Relaxed structures: I4/mmm BaO2(001) on P63mc GaN(11-20)

2 cells of BaO2(001) on 1 of GaN(11-20), with [1-10] along [0001]; the film is strained by +2.8% and −3.3% in the plane and +0.5% along its normal. The learned potential PET-MAD placed the film on the substrate, for up to three pairs of terminations. DFT then relaxed up to 6 Å on each side of the interface, with the rest of the substrate held and the rest of the film rigid, and the same atoms of each slab alone.

The interface (12 Ba, 24 Ga, 24 N and 24 O atoms), relaxed in r2SCAN+rVV10:
84
Lattice="5.1828 0 0 0 5.512 0 0 0 51.2" pbc="T T F"
N 3.25 0.934 6.672
N 0.658 4.575 6.673
Ga 5.057 0.725 6.9
Ga 2.465 4.783 6.898
Ga 2.592 1.857 8.221
Ga 5.181 3.653 8.22
N 0.642 1.835 8.259
N 3.233 3.675 8.259
N 3.223 0.927 9.848
N 0.632 4.583 9.848
Ga 5.177 0.911 9.876
Ga 2.586 4.6 9.876
N 0.639 1.837 11.443
Ga 2.591 1.837 11.443
Ga 0 3.675 11.443
N 3.23 3.675 11.443
Ga 0 0.919 13.034
N 3.23 0.919 13.034
N 0.639 4.593 13.034
Ga 2.591 4.593 13.034
N 0.639 1.837 14.625
Ga 2.591 1.837 14.625
Ga 0 3.675 14.625
N 3.23 3.675 14.625
Ga 0 0.919 16.217
N 3.23 0.919 16.217
N 0.639 4.593 16.217
Ga 2.591 4.593 16.217
N 0.639 1.837 17.808
Ga 2.591 1.837 17.808
Ga 0 3.675 17.808
N 3.23 3.675 17.808
Ga 0 0.919 19.395
N 3.231 0.917 19.396
N 0.64 4.596 19.396
Ga 2.591 4.593 19.395
N 0.637 1.834 20.978
Ga 2.589 1.842 20.976
N 3.229 3.678 20.978
Ga 5.18 3.671 20.976
Ga 0.004 0.914 22.593
N 3.239 0.909 22.581
N 0.648 4.604 22.581
Ga 2.595 4.599 22.592
Ga 2.52 1.946 24.024
Ga 5.112 3.567 24.024
N 0.653 1.838 24.122
N 3.244 3.675 24.121
O 3.056 1.121 25.862
O 0.466 4.396 25.858
Ba 0.375 1.34 26.711
Ba 2.966 4.173 26.71
O 2.958 1.476 27.316
O 0.366 4.037 27.311
O 0.401 1.37 29.383
O 2.992 4.152 29.383
Ba 2.993 1.383 30.109
Ba 0.402 4.136 30.11
O 0.402 1.384 30.865
O 2.994 4.14 30.865
O 2.994 1.384 32.797
O 0.403 4.14 32.797
Ba 0.403 1.385 33.544
Ba 2.994 4.141 33.544
O 2.994 1.384 34.289
O 0.402 4.14 34.289
O 0.403 1.384 36.222
O 2.994 4.14 36.222
Ba 2.994 1.385 36.968
Ba 0.403 4.141 36.968
O 0.402 1.384 37.714
O 2.994 4.14 37.714
O 2.994 1.384 39.646
O 0.403 4.14 39.646
Ba 0.402 1.381 40.381
Ba 2.993 4.137 40.381
O 2.992 1.384 41.127
O 0.401 4.141 41.127
O 0.4 1.379 43.035
O 2.991 4.135 43.035
Ba 2.993 1.373 43.772
Ba 0.402 4.129 43.772
O 0.401 1.373 44.53
O 2.992 4.129 44.53

The strained slab of I4/mmm BaO2(001) alone (12 Ba and 24 O atoms), relaxed in r2SCAN+rVV10:
36
Lattice="5.1828 0 0 0 5.512 0 0 0 32" pbc="T T F"
O 2.998 1.383 6.712
O 0.407 4.141 6.712
Ba 0.407 1.385 7.484
Ba 2.999 4.141 7.484
O 2.998 1.385 8.202
O 0.407 4.144 8.202
O 0.407 1.391 10.129
O 2.998 4.144 10.13
Ba 2.999 1.387 10.867
Ba 0.407 4.143 10.867
O 0.407 1.389 11.609
O 2.999 4.145 11.609
O 2.999 1.389 13.541
O 0.408 4.145 13.541
Ba 0.408 1.391 14.287
Ba 2.999 4.147 14.287
O 2.999 1.389 15.033
O 0.407 4.145 15.033
O 0.408 1.389 16.965
O 2.999 4.145 16.965
Ba 2.999 1.391 17.712
Ba 0.408 4.147 17.712
O 0.407 1.389 18.458
O 2.999 4.145 18.458
O 2.999 1.389 20.39
O 0.408 4.145 20.39
Ba 0.407 1.387 21.125
Ba 2.998 4.143 21.125
O 2.997 1.39 21.87
O 0.406 4.146 21.87
O 0.405 1.384 23.779
O 2.997 4.14 23.779
Ba 2.998 1.378 24.515
Ba 0.407 4.134 24.515
O 0.406 1.379 25.273
O 2.998 4.135 25.273
